Relaxed structures from a DFT study of a free-standing 0.86 nm diameter [110] nanowire of NiAl (Pm-3m); 20 atoms per repeat

They can include metastable forms, forms that only their symmetry keeps from distorting, and reference structures, such as a clean host or a free molecule. Many lattices were held, and may come from another functional.

A wire (10 Al and 10 Ni atoms), relaxed in PBEsol:
20
Lattice="4.0469 0 0 0 18.4 0 0 -9.2 15.9349" pbc="T F F"
Ni 0 3.737 4.58
Ni 2.023 5.463 4.58
Al 2.023 3.449 5.748
Al 0 5.751 5.748
Al 0 1.63 5.931
Al 2.023 7.57 5.931
Ni 2.023 1.673 7.333
Ni 0 3.646 7.252
Ni 2.023 5.554 7.252
Ni 0 7.527 7.333
Al 2.023 3.645 8.639
Al 0 5.556 8.639
Al 0 1.471 8.711
Al 2.023 7.729 8.711
Ni 2.023 1.783 9.938
Ni 0 7.417 9.938
Ni 0 3.547 10.127
Ni 2.023 5.653 10.127
Al 2.023 3.603 11.415
Al 0 5.597 11.415

A wire (10 Al and 10 Ni atoms), relaxed in r2SCAN:
20
Lattice="4.0469 0 0 0 18.4 0 0 -9.2 15.9349" pbc="T F F"
Ni 0 3.731 4.572
Ni 2.023 5.47 4.572
Al 2.023 3.458 5.759
Al 0 5.742 5.759
Al 0 1.633 5.932
Al 2.023 7.568 5.932
Ni 2.023 1.665 7.331
Ni 0 3.65 7.252
Ni 2.023 5.55 7.252
Ni 0 7.535 7.331
Al 2.023 3.639 8.637
Al 0 5.56 8.637
Al 0 1.477 8.698
Al 2.023 7.723 8.698
Ni 2.023 1.781 9.946
Ni 0 7.419 9.946
Ni 0 3.555 10.136
Ni 2.023 5.645 10.136
Al 2.023 3.602 11.411
Al 0 5.598 11.411
